Relaxed structures: Pbcn CaB2O4(001) on I4mm Pb2ZrTiO6(110) [perovskite (100)]

2 cells of CaB2O4(001) on 3 of Pb2ZrTiO6(110), with [010] along [001]; the film is strained by +3.7% and −3.1% in the plane and −1.1% along its normal. The learned potential PET-MAD placed the film on the substrate, for up to three pairs of terminations. DFT then relaxed up to 6 Å on each side of the interface, with the rest of the substrate held and the rest of the film rigid, and the same atoms of each slab alone.

The interface (48 B, 24 Ca, 186 O, 30 Pb, 15 Ti and 15 Zr atoms), relaxed in r2SCAN+rVV10:
318
Lattice="-5.9489 5.7694 0 -5.4184 -11.5387 0 0 0 50.4" pbc="T T F"
O -6.389 -9.978 6.953
Pb -10.073 -4.345 6.982
Pb -4.301 -4.345 6.982
O -6.566 -4.209 6.953
Pb -4.477 1.424 6.982
O -6.742 1.561 6.953
O -3.704 -7.84 7.082
Pb -7.091 -7.68 7.052
O -3.881 -2.071 7.082
Pb -7.268 -1.911 7.052
Pb -1.496 -1.911 7.052
O -4.058 3.699 7.082
O -5.447 -6.382 8.843
O -5.624 -0.612 8.843
O -5.801 5.157 8.843
Ti -3.946 -7.449 8.904
O -8.375 -6.007 8.871
Zr -6.871 -4.641 8.947
Ti -4.122 -1.68 8.904
O -8.552 -0.238 8.871
O -2.78 -0.238 8.871
Zr -7.048 1.129 8.947
Zr -1.276 1.129 8.947
Ti -4.299 4.09 8.904
O -4.791 -9.277 9.047
O -7.757 -8.681 9.002
O -4.968 -3.508 9.047
O -7.933 -2.911 9.002
O -2.161 -2.911 9.002
O -5.144 2.261 9.047
O -9.445 -7.623 10.915
O -3.673 -7.623 10.915
O -3.85 -1.854 10.915
O -6.472 -10.427 11.036
Pb -7.005 -7.446 11.008
O -6.648 -4.658 11.036
Pb -7.182 -1.677 11.008
Pb -1.41 -1.677 11.008
O -6.825 1.111 11.036
Pb -9.935 -4.439 11.061
Pb -4.163 -4.439 11.061
Pb -4.34 1.33 11.061
O -5.142 -9.09 12.993
Zr -3.911 -7.403 12.993
O -8.035 -6.121 12.993
O -5.313 -6.043 12.993
Ti -6.873 -4.53 12.993
O -8.189 -3.254 12.993
O -5.319 -3.32 12.993
O -2.417 -3.254 12.993
Zr -4.088 -1.634 12.993
O -8.211 -0.351 12.993
O -2.439 -0.351 12.993
O -5.49 -0.274 12.993
Ti -7.05 1.239 12.993
Ti -1.278 1.239 12.993
O -5.496 2.449 12.993
O -2.594 2.515 12.993
Zr -4.264 4.136 12.993
O -5.667 5.496 12.993
O -6.677 -4.721 14.944
O -6.854 1.049 14.944
O -1.081 1.049 14.944
Pb -6.945 -7.26 15.003
Pb -9.919 -4.375 15.003
Pb -4.147 -4.375 15.003
Pb -7.122 -1.49 15.003
Pb -1.349 -1.49 15.003
Pb -4.324 1.395 15.003
O -3.702 -7.605 15.062
O -3.879 -1.836 15.062
O -4.056 3.934 15.062
O -5.06 -9.005 17.012
Ti -3.898 -7.415 17.012
O -8.117 -6.205 17.012
O -5.215 -6.139 17.012
Zr -6.885 -4.518 17.012
O -8.288 -3.158 17.012
O -5.237 -3.236 17.012
O -2.515 -3.158 17.012
Ti -4.075 -1.646 17.012
O -8.293 -0.436 17.012
O -5.391 -0.369 17.012
O -2.521 -0.436 17.012
Zr -7.062 1.251 17.012
Zr -1.29 1.251 17.012
O -5.414 2.534 17.012
O -2.692 2.611 17.012
Ti -4.252 4.124 17.012
O -5.568 5.4 17.012
O -3.702 -7.605 18.962
Pb -6.945 -7.26 19.021
Pb -9.919 -4.375 19.021
Pb -4.147 -4.375 19.021
O -3.879 -1.836 18.962
Pb -7.122 -1.49 19.021
Pb -1.349 -1.49 19.021
Pb -4.324 1.395 19.021
O -4.056 3.934 18.962
O -6.677 -4.721 19.08
O -6.854 1.049 19.08
O -1.081 1.049 19.08
O -2.431 -0.347 20.894
Ti -6.689 -10.3 21.017
O -5.216 -9.073 21.018
O -8.035 -6.16 20.973
O -5.342 -6.157 21.04
Ti -6.875 -4.512 21.031
O -8.195 -3.274 20.989
Zr -4.086 -1.659 20.993
O -8.235 -0.308 21
Ti -7.082 1.221 21.045
O -5.515 2.472 20.97
O -2.612 2.503 21.03
Zr -4.269 4.131 21
Zr -3.848 -7.47 21.061
O -5.342 -3.31 21.072
O -2.445 -3.251 21.081
O -5.441 -0.217 21.067
O -5.69 5.486 21.113
Pb -6.754 -7.327 22.769
Pb -4.342 1.184 22.859
O -6.803 -4.858 22.958
Pb -1.181 -1.467 22.959
O -3.723 -1.338 23.024
O -6.811 1.224 23.025
O -1.329 1.026 23.085
O -4.094 3.914 23.111
O -3.862 -7.568 23.151
Pb -3.922 -4.505 23.161
Pb -7.051 -1.632 23.445
Pb -9.833 -4.633 23.483
O -5.337 -3.109 24.558
O -2.622 -3.102 24.562
Ti -4.061 -1.58 24.793
O -5.5 -0.399 24.82
Ti -9.574 -7.492 24.919
O -5.62 5.349 24.884
Ti -4.069 -7.574 25.005
Zr -6.813 -4.671 24.968
O -8.273 -3.216 25.018
O -8.552 -0.17 24.967
Zr -1.408 1.196 25.087
Zr -7.013 1.496 25.053
O -5.112 -9.083 25.182
O -5.425 -6.305 25.174
O -8.326 -6.078 25.184
O -2.731 2.642 25.192
O -2.703 -0.393 25.483
O -5.459 2.666 25.489
B -8.659 -0.191 26.465
O -9.302 -1.412 26.828
O -7.279 0.177 26.897
O -3.549 -4.867 26.975
O -6.174 -4.171 26.98
B -3.14 -3.566 27.041
O -4.225 -2.624 27.045
O -1.909 -3.075 27.095
B -5.587 -2.959 27.099
O -6.447 -1.926 27.338
B -6.161 -0.555 27.269
O -6.117 -10.519 27.555
O -5.059 0.067 27.61
Ca -5.468 -6.306 27.697
Ca -8.499 -3.404 27.686
Ca -2.862 -0.598 27.811
O -9.924 -5.54 27.945
Ca -5.667 2.367 27.892
B -11.268 -5.837 28.046
B -5.82 -9.24 28.108
O -6.895 -8.367 28.05
O -9.123 -7.701 28.145
B -8.201 -8.74 28.328
B -8.832 -6.342 28.256
O -4.686 -8.793 28.614
O -7.693 -5.754 28.593
O -6.45 4.644 28.572
O -3.23 1.626 28.741
O -4.809 -5.587 29.76
O -7.785 -2.691 29.802
B -3.632 -4.985 29.942
O -3.561 -1.36 29.893
O -6.558 1.545 29.879
B -4.156 -2.544 30.013
B -6.618 -2.08 30.014
B -7.134 0.353 30.037
O -3.32 -3.645 30.072
O -5.494 -2.897 30.086
O -8.467 -0.023 30.068
O -6.304 -0.747 30.223
Ca -3.976 -7.9 30.703
Ca -6.946 -4.998 30.694
Ca -1.246 -2.051 30.719
Ca -4.226 0.769 30.706
O -8.972 -6.504 31.312
O -5.997 -9.385 31.368
O -11.154 -5.777 31.373
O -8.181 -8.662 31.457
B -6.849 -8.297 31.5
B -9.822 -5.416 31.454
B -0.901 0.812 31.479
B -3.877 3.696 31.476
O -6.278 -7.101 31.625
O -9.253 -4.225 31.624
O -2.075 0.206 31.633
O -5.062 3.106 31.609
O -6.158 -4.237 32.772
O -1.981 -2.877 32.776
O -9.132 -1.353 32.772
O -4.955 0.007 32.776
B -3.151 -3.49 32.943
B -6.125 -0.605 32.943
B -5.598 -3.044 32.952
B -8.572 -0.159 32.952
O -3.473 -4.835 33.061
O -4.267 -2.674 33.072
O -6.447 -1.95 33.061
O -7.241 0.21 33.072
Ca -5.521 -6.347 33.7
Ca -8.495 -3.462 33.7
Ca -2.815 -0.573 33.705
Ca -5.789 2.312 33.705
O -6.181 -10.605 34.341
O -6.978 -8.443 34.331
O -9.155 -7.721 34.341
O -9.952 -5.558 34.331
B -5.86 -9.259 34.453
B -8.834 -6.374 34.453
B -2.888 2.725 34.454
B -5.863 5.61 34.454
O -4.685 -8.656 34.631
O -7.659 -5.771 34.631
O -3.455 1.536 34.636
O -6.429 4.421 34.636
O -4.78 -5.578 35.79
O -7.755 -2.693 35.79
O -3.577 -1.334 35.79
O -6.552 1.55 35.79
B -3.614 -4.965 35.97
B -4.139 -2.527 35.97
B -6.588 -2.08 35.97
B -7.114 0.358 35.97
O -3.288 -3.619 36.077
O -5.47 -2.895 36.084
O -6.263 -0.735 36.077
O -8.445 -0.011 36.084
Ca -3.945 -7.879 36.719
Ca -6.92 -4.995 36.719
Ca -1.24 -2.106 36.723
Ca -4.215 0.778 36.723
O -5.996 -9.39 37.362
O -8.177 -8.666 37.354
O -8.97 -6.505 37.362
O -11.151 -5.781 37.354
B -6.846 -8.299 37.472
B -9.82 -5.414 37.472
B -0.902 0.803 37.473
B -3.877 3.688 37.473
O -6.28 -7.108 37.647
O -9.254 -4.223 37.647
O -2.075 0.197 37.65
O -5.05 3.082 37.65
O -6.158 -4.237 38.807
O -1.981 -2.877 38.811
O -9.132 -1.353 38.807
O -4.955 0.007 38.811
O -3.471 -4.834 39.043
B -3.153 -3.491 38.957
B -5.596 -3.04 38.954
O -6.446 -1.949 39.043
B -6.127 -0.606 38.957
B -8.571 -0.156 38.954
O -4.268 -2.676 39.065
O -7.242 0.209 39.065
Ca -5.494 -6.341 39.729
Ca -8.469 -3.456 39.729
Ca -2.825 -0.605 39.733
Ca -5.8 2.279 39.733
O -6.176 -10.605 40.33
O -6.971 -8.449 40.322
O -9.15 -7.72 40.33
O -9.946 -5.565 40.322
B -5.858 -9.265 40.439
B -8.832 -6.38 40.439
B -2.882 2.73 40.441
B -5.857 5.615 40.441
O -4.683 -8.661 40.612
O -7.658 -5.776 40.612
O -3.451 1.539 40.616
O -6.425 4.423 40.616
O -4.753 -5.5 41.775
O -7.728 -2.615 41.775
O -3.633 -1.366 41.787
O -6.607 1.519 41.787
B -3.601 -4.939 42.121
B -4.158 -2.537 42.124
B -6.576 -2.054 42.121
B -7.132 0.348 42.124
O -3.291 -3.601 42.343
O -5.486 -2.89 42.341
O -6.266 -0.717 42.343
O -8.46 -0.005 42.341
Ca -3.996 -7.989 42.682
Ca -6.971 -5.105 42.682
Ca -1.119 -2.045 42.69
Ca -4.094 0.84 42.69
O -5.934 -9.449 43.394
O -8.112 -8.719 43.384
B -6.776 -8.342 43.422
O -6.192 -7.154 43.416
O -8.909 -6.565 43.394
O -11.087 -5.835 43.384
B -9.751 -5.457 43.422
O -9.167 -4.269 43.416
O -2.022 0.122 43.43
B -0.852 0.743 43.428
O -4.997 3.007 43.43
B -3.827 3.627 43.428

The strained slab of Pbcn CaB2O4(001) alone (48 B, 24 Ca and 96 O atoms), relaxed in r2SCAN+rVV10:
168
Lattice="-5.9489 5.7694 0 -5.4184 -11.5387 0 0 0 30.24" pbc="T T F"
O -3.536 -4.766 6.946
O -6.247 -4.177 6.893
B -3.198 -3.42 6.909
B -5.666 -2.989 6.91
O -2.028 -2.803 6.893
O -9.221 -1.292 6.892
B -6.172 -0.534 6.911
B -8.64 -0.104 6.909
O -5.002 0.082 6.895
O -4.33 -2.61 6.955
O -6.51 -1.881 6.95
O -7.305 0.275 6.955
Ca -5.472 -6.221 7.636
Ca -8.446 -3.335 7.637
Ca -2.936 -0.63 7.64
Ca -5.912 2.255 7.64
O -6.176 -10.62 7.971
O -6.954 -8.446 7.97
O -9.152 -7.737 7.976
O -9.928 -5.561 7.977
B -5.863 -9.283 8.197
B -8.838 -6.399 8.201
B -2.862 2.739 8.2
B -5.837 5.624 8.2
O -4.712 -8.726 8.552
O -7.685 -5.843 8.554
O -3.382 1.57 8.556
O -6.358 4.456 8.556
O -4.797 -5.553 9.707
O -7.771 -2.668 9.708
O -3.583 -1.325 9.712
O -6.558 1.559 9.712
B -3.623 -4.948 9.891
B -4.152 -2.517 9.892
B -6.597 -2.063 9.891
B -7.127 0.367 9.892
O -3.304 -3.607 10.008
O -5.483 -2.878 10.006
O -6.278 -0.722 10.009
O -8.457 0.007 10.006
Ca -3.983 -7.882 10.608
Ca -6.957 -4.997 10.608
Ca -1.232 -2.067 10.612
Ca -4.206 0.818 10.612
O -6.003 -9.382 11.275
O -8.185 -8.656 11.277
O -8.978 -6.497 11.276
O -11.16 -5.771 11.277
B -6.854 -8.291 11.378
B -9.829 -5.407 11.378
B -0.908 0.815 11.379
B -3.883 3.7 11.38
O -6.285 -7.098 11.529
O -9.259 -4.213 11.529
O -2.084 0.211 11.532
O -5.058 3.096 11.532
O -6.165 -4.229 12.677
O -1.988 -2.869 12.681
O -9.139 -1.345 12.677
O -4.962 0.016 12.681
B -3.158 -3.482 12.848
B -6.132 -0.597 12.848
B -5.605 -3.036 12.857
B -8.579 -0.151 12.857
O -3.48 -4.826 12.966
O -4.274 -2.666 12.976
O -6.454 -1.942 12.966
O -7.248 0.218 12.976
Ca -5.528 -6.339 13.605
Ca -8.502 -3.454 13.605
Ca -2.822 -0.565 13.609
Ca -5.796 2.32 13.609
O -6.188 -10.597 14.246
O -6.985 -8.435 14.236
O -9.162 -7.713 14.246
O -9.959 -5.55 14.236
B -5.867 -9.251 14.358
B -8.841 -6.366 14.358
B -2.895 2.733 14.358
B -5.87 5.618 14.358
O -4.692 -8.648 14.536
O -7.666 -5.763 14.536
O -3.462 1.544 14.541
O -6.436 4.429 14.541
O -4.787 -5.57 15.694
O -7.762 -2.685 15.694
O -3.584 -1.326 15.695
O -6.559 1.558 15.695
B -3.62 -4.957 15.875
B -4.146 -2.519 15.875
B -6.595 -2.072 15.875
B -7.12 0.366 15.875
O -3.295 -3.611 15.982
O -5.477 -2.887 15.989
O -6.27 -0.727 15.982
O -8.452 -0.003 15.989
Ca -3.952 -7.871 16.624
Ca -6.927 -4.987 16.624
Ca -1.247 -2.098 16.628
Ca -4.222 0.786 16.628
O -6.003 -9.382 17.267
O -8.184 -8.658 17.259
O -8.977 -6.497 17.267
O -11.158 -5.773 17.259
B -6.853 -8.29 17.377
B -9.827 -5.406 17.377
B -0.909 0.811 17.378
B -3.884 3.696 17.378
O -6.287 -7.1 17.551
O -9.261 -4.215 17.551
O -2.082 0.205 17.554
O -5.057 3.09 17.554
O -6.165 -4.229 18.712
O -1.988 -2.869 18.716
O -9.139 -1.345 18.712
O -4.962 0.016 18.716
O -3.478 -4.826 18.948
B -3.159 -3.483 18.861
B -5.603 -3.032 18.859
O -6.453 -1.941 18.948
B -6.134 -0.598 18.861
B -8.578 -0.147 18.859
O -4.275 -2.668 18.97
O -7.249 0.217 18.97
Ca -5.501 -6.332 19.633
Ca -8.476 -3.448 19.633
Ca -2.832 -0.597 19.638
Ca -5.806 2.287 19.638
O -6.183 -10.597 20.235
O -6.978 -8.441 20.227
O -9.157 -7.712 20.235
O -9.953 -5.557 20.227
B -5.865 -9.257 20.344
B -8.839 -6.372 20.344
B -2.889 2.738 20.346
B -5.864 5.623 20.346
O -4.69 -8.652 20.517
O -7.665 -5.768 20.517
O -3.458 1.547 20.521
O -6.432 4.431 20.521
O -4.76 -5.492 21.68
O -7.735 -2.607 21.68
O -3.64 -1.358 21.692
O -6.614 1.527 21.692
B -3.608 -4.931 22.026
B -4.165 -2.529 22.029
B -6.583 -2.046 22.026
B -7.139 0.356 22.029
O -3.298 -3.593 22.248
O -5.493 -2.881 22.246
O -6.272 -0.709 22.248
O -8.467 0.003 22.246
Ca -4.003 -7.981 22.587
Ca -6.977 -5.096 22.587
Ca -1.126 -2.036 22.595
Ca -4.101 0.848 22.595
O -5.941 -9.441 23.299
O -8.119 -8.711 23.288
B -6.783 -8.334 23.327
O -6.199 -7.146 23.32
O -8.916 -6.557 23.299
O -11.094 -5.827 23.288
B -9.758 -5.449 23.327
O -9.174 -4.261 23.32
O -2.029 0.13 23.335
B -0.859 0.751 23.333
O -5.003 3.015 23.335
B -3.834 3.635 23.333

The interface (48 B, 24 Ca, 186 O, 30 Pb, 15 Ti and 15 Zr atoms), relaxed in r2SCAN+rVV10:
318
Lattice="-5.9489 5.7694 0 -5.4184 -11.5387 0 0 0 50.4" pbc="T T F"
O -5.202 -9.055 6.752
O -8.013 -9.02 6.838
Zr -3.904 -7.408 6.835
O -8.077 -6.06 6.76
O -5.321 -6.048 6.816
O -8.19 -3.251 6.838
O -5.379 -3.286 6.752
O -2.417 -3.251 6.838
Zr -4.081 -1.638 6.835
O -8.254 -0.291 6.76
O -5.498 -0.279 6.816
O -2.482 -0.29 6.76
O -5.556 2.483 6.752
Zr -4.258 4.131 6.835
O -5.675 5.491 6.816
Ti -6.691 -10.298 6.935
Ti -6.867 -4.528 6.935
Ti -7.044 1.241 6.935
Pb -6.886 -7.31 8.603
Pb -9.849 -4.41 8.628
Pb -4.077 -4.41 8.628
Pb -7.062 -1.541 8.603
Pb -1.29 -1.541 8.603
Pb -4.253 1.359 8.628
O -6.707 -4.691 8.73
O -6.884 1.079 8.73
O -1.112 1.079 8.73
O -3.747 -7.574 8.783
O -3.924 -1.805 8.783
O -4.101 3.965 8.783
O -5.064 -8.998 10.8
Ti -3.903 -7.412 10.803
O -8.111 -6.219 10.797
O -10.97 -6.143 10.786
O -5.198 -6.143 10.786
Zr -6.884 -4.524 10.811
O -8.292 -3.179 10.763
O -5.241 -3.229 10.8
O -2.52 -3.179 10.763
Ti -4.08 -1.643 10.803
O -8.288 -0.45 10.797
O -5.375 -0.373 10.786
O -2.516 -0.45 10.797
Zr -7.061 1.246 10.811
Zr -1.289 1.246 10.811
O -5.418 2.541 10.8
O -2.696 2.59 10.763
Ti -4.257 4.126 10.803
O -3.702 -7.605 12.728
O -3.879 -1.836 12.728
O -4.056 3.934 12.728
Pb -6.945 -7.26 12.787
O -6.677 -4.721 12.845
Pb -9.919 -4.375 12.787
Pb -4.147 -4.375 12.787
Pb -7.122 -1.49 12.787
Pb -1.349 -1.49 12.787
O -6.854 1.049 12.845
O -1.081 1.049 12.845
Pb -4.324 1.395 12.787
O -5.142 -9.09 14.796
Zr -3.911 -7.403 14.796
O -8.035 -6.121 14.796
O -5.313 -6.043 14.796
Ti -6.873 -4.53 14.796
O -8.189 -3.254 14.796
O -5.319 -3.32 14.796
O -2.417 -3.254 14.796
Zr -4.088 -1.634 14.796
O -8.211 -0.351 14.796
O -2.439 -0.351 14.796
O -5.49 -0.274 14.796
Ti -7.05 1.239 14.796
Ti -1.278 1.239 14.796
O -5.496 2.449 14.796
O -2.594 2.515 14.796
Zr -4.264 4.136 14.796
O -5.667 5.496 14.796
O -6.677 -4.721 16.746
O -6.854 1.049 16.746
O -1.081 1.049 16.746
Pb -6.945 -7.26 16.805
Pb -9.919 -4.375 16.805
Pb -4.147 -4.375 16.805
Pb -7.122 -1.49 16.805
Pb -1.349 -1.49 16.805
Pb -4.324 1.395 16.805
O -3.702 -7.605 16.864
O -3.879 -1.836 16.864
O -4.056 3.934 16.864
O -5.06 -9.005 18.814
Ti -3.898 -7.415 18.814
O -8.117 -6.205 18.814
O -5.215 -6.139 18.814
Zr -6.885 -4.518 18.814
O -8.288 -3.158 18.814
O -5.237 -3.236 18.814
O -2.515 -3.158 18.814
Ti -4.075 -1.646 18.814
O -8.293 -0.436 18.814
O -5.391 -0.369 18.814
O -2.521 -0.436 18.814
Zr -7.062 1.251 18.814
Zr -1.29 1.251 18.814
O -5.414 2.534 18.814
O -2.692 2.611 18.814
Ti -4.252 4.124 18.814
O -5.568 5.4 18.814
O -3.937 -1.878 20.736
Pb -4.263 1.438 20.722
O -9.469 -7.608 20.78
O -3.781 -7.636 20.787
Pb -6.811 -7.198 20.802
Pb -9.881 -4.356 20.767
Pb -4.097 -4.351 20.753
Pb -7.009 -1.443 20.798
Pb -1.217 -1.406 20.822
O -6.458 -10.484 20.893
O -6.689 -4.763 20.895
O -6.879 0.992 20.863
O -5.155 -3.49 22.741
O -5.672 -0.514 22.749
O -5.363 2.338 22.655
O -4.943 -9.316 22.82
O -5.527 -6.341 22.837
O -2.289 -3.093 22.842
Zr -3.994 -1.631 22.81
O -2.558 -0.177 22.779
Ti -7.026 1.297 22.824
O -5.794 5.255 22.82
Ti -6.643 -10.29 22.926
Zr -9.561 -7.412 22.88
Zr -3.822 -7.418 22.887
Ti -6.863 -4.47 22.895
O -8.05 -3.076 22.927
O -8.361 -0.191 22.92
O -7.833 -8.87 22.977
O -8.192 -5.932 22.958
Pb -4.236 1.407 24.61
Pb -0.946 -1.518 24.651
Pb -6.804 -1.219 24.686
O -6.626 1.079 24.662
O -6.369 -10.572 24.823
Pb -6.567 -7.046 24.756
O -6.508 -4.695 24.75
Pb -4.255 -4.134 24.84
O -4.296 -1.882 24.805
O -4.211 -7.745 24.906
Pb -10.033 -4.236 24.865
O -4.506 3.709 24.947
O -5.009 -3.118 27.191
B -4.436 -1.911 27.171
O -7.974 -0.209 27.204
O -3.818 1.149 27.229
O -2.314 -3.687 27.335
O -0.831 -1.728 27.287
O -5.302 -0.815 27.281
B -7.407 0.982 27.296
B -2.011 -2.339 27.354
O -3.119 -1.52 27.386
B -4.988 0.532 27.366
O -6.09 1.353 27.524
Ca -4.613 3.451 27.743
Ca -1.637 0.558 27.786
O -4.887 -9.449 28.045
Ca -4.242 -5.194 28.017
Ca -7.238 -2.292 27.967
O -5.705 -7.287 28.129
O -7.905 -6.585 28.251
O -8.653 -4.397 28.26
B -4.612 -8.123 28.36
B -7.024 -7.652 28.4
B -9.995 -4.744 28.383
B -7.58 -5.257 28.494
O -7.517 -8.836 28.726
O -10.545 -5.897 28.724
O -9.448 -1.805 28.832
O -6.432 -4.72 28.883
O -2.318 -0.146 29.911
O -5.269 2.746 29.921
O -3.526 -4.393 30.021
O -6.516 -1.5 29.983
B -2.892 -1.329 30.123
B -5.342 -0.885 30.148
B -5.852 1.563 30.116
B -2.357 -3.767 30.182
O -5.014 0.458 30.223
O -2.043 -2.421 30.259
O -4.223 -1.69 30.277
O -7.181 1.208 30.303
Ca -2.953 1.973 30.82
Ca -5.921 4.852 30.818
Ca -5.691 -3.822 30.898
Ca -8.671 -0.948 30.893
O -6.924 -7.487 31.463
O -9.899 -4.604 31.478
B -5.068 -9.561 31.619
O -4.745 -8.217 31.554
B -5.597 -7.128 31.622
B -8.04 -6.675 31.62
O -7.718 -5.33 31.567
B -8.572 -4.242 31.63
O -6.243 -10.164 31.769
O -9.214 -7.277 31.776
O -5.03 -5.935 31.787
O -8.005 -3.047 31.785
O -4.893 -3.06 32.927
O -7.868 -0.175 32.927
O -3.691 1.185 32.931
O -6.665 4.07 32.931
B -1.886 -2.312 33.098
B -4.333 -1.866 33.107
B -4.861 0.573 33.098
B -7.308 1.019 33.107
O -2.208 -3.657 33.216
O -3.002 -1.497 33.227
O -5.183 -0.772 33.216
O -5.977 1.388 33.227
Ca -4.257 -5.17 33.855
Ca -7.231 -2.285 33.855
Ca -1.551 0.605 33.86
Ca -4.525 3.489 33.86
O -4.917 -9.428 34.496
O -5.713 -7.265 34.486
O -7.891 -6.543 34.496
O -8.688 -4.38 34.486
B -4.595 -8.081 34.608
B -7.042 -7.636 34.609
B -7.57 -5.197 34.608
B -10.017 -4.751 34.609
O -7.609 -8.825 34.791
O -10.584 -5.941 34.791
O -6.395 -4.594 34.786
O -9.369 -1.709 34.786
O -3.516 -4.4 35.945
O -6.49 -1.516 35.945
O -2.313 -0.157 35.945
O -5.287 2.728 35.945
B -2.349 -3.787 36.125
B -2.875 -1.349 36.125
B -5.324 -0.903 36.125
B -5.849 1.535 36.125
O -2.024 -2.442 36.232
O -4.206 -1.718 36.239
O -4.998 0.443 36.232
O -7.18 1.167 36.239
Ca -5.655 -3.817 36.874
Ca -8.63 -0.932 36.874
Ca -2.95 1.956 36.878
Ca -5.925 4.841 36.878
O -4.732 -8.213 37.517
O -6.912 -7.488 37.509
O -7.706 -5.328 37.517
O -9.887 -4.604 37.509
B -5.056 -9.558 37.628
B -5.582 -7.121 37.627
B -8.031 -6.674 37.628
B -8.556 -4.236 37.627
O -6.229 -10.164 37.805
O -9.204 -7.279 37.805
O -5.015 -5.93 37.802
O -7.99 -3.046 37.802
O -4.893 -3.06 38.962
O -7.868 -0.175 38.962
O -3.691 1.185 38.966
O -6.665 4.07 38.966
B -1.888 -2.313 39.112
B -4.332 -1.863 39.109
B -4.863 0.572 39.112
B -7.306 1.022 39.109
O -2.207 -3.656 39.198
O -3.003 -1.498 39.22
O -5.181 -0.771 39.198
O -5.978 1.386 39.22
Ca -4.23 -5.163 39.884
Ca -7.204 -2.278 39.884
Ca -1.561 0.572 39.889
Ca -4.535 3.457 39.889
O -4.912 -9.427 40.485
O -5.707 -7.272 40.477
O -7.886 -6.542 40.485
O -8.681 -4.387 40.477
B -4.593 -8.087 40.594
B -7.036 -7.631 40.596
B -7.568 -5.203 40.594
B -10.011 -4.746 40.596
O -7.605 -8.822 40.771
O -10.579 -5.938 40.771
O -6.393 -4.598 40.767
O -9.368 -1.714 40.767
O -3.489 -4.323 41.93
O -6.463 -1.438 41.93
O -2.369 -0.188 41.942
O -5.343 2.696 41.942
B -2.337 -3.761 42.276
B -2.893 -1.359 42.279
B -5.311 -0.877 42.276
B -5.868 1.525 42.279
O -2.027 -2.424 42.498
O -4.221 -1.712 42.496
O -5.001 0.461 42.498
O -7.196 1.173 42.496
Ca -5.706 -3.927 42.837
Ca -8.681 -1.042 42.837
Ca -2.829 2.018 42.845
Ca -5.804 4.902 42.845
O -4.67 -8.272 43.549
O -6.848 -7.542 43.539
O -7.644 -5.387 43.549
O -9.822 -4.657 43.539
O -6.176 -10.239 43.586
B -5.006 -9.619 43.583
O -9.151 -7.354 43.586
B -5.512 -7.164 43.577
B -7.981 -6.734 43.583
O -4.928 -5.976 43.571
B -8.486 -4.279 43.577
O -7.902 -3.091 43.571
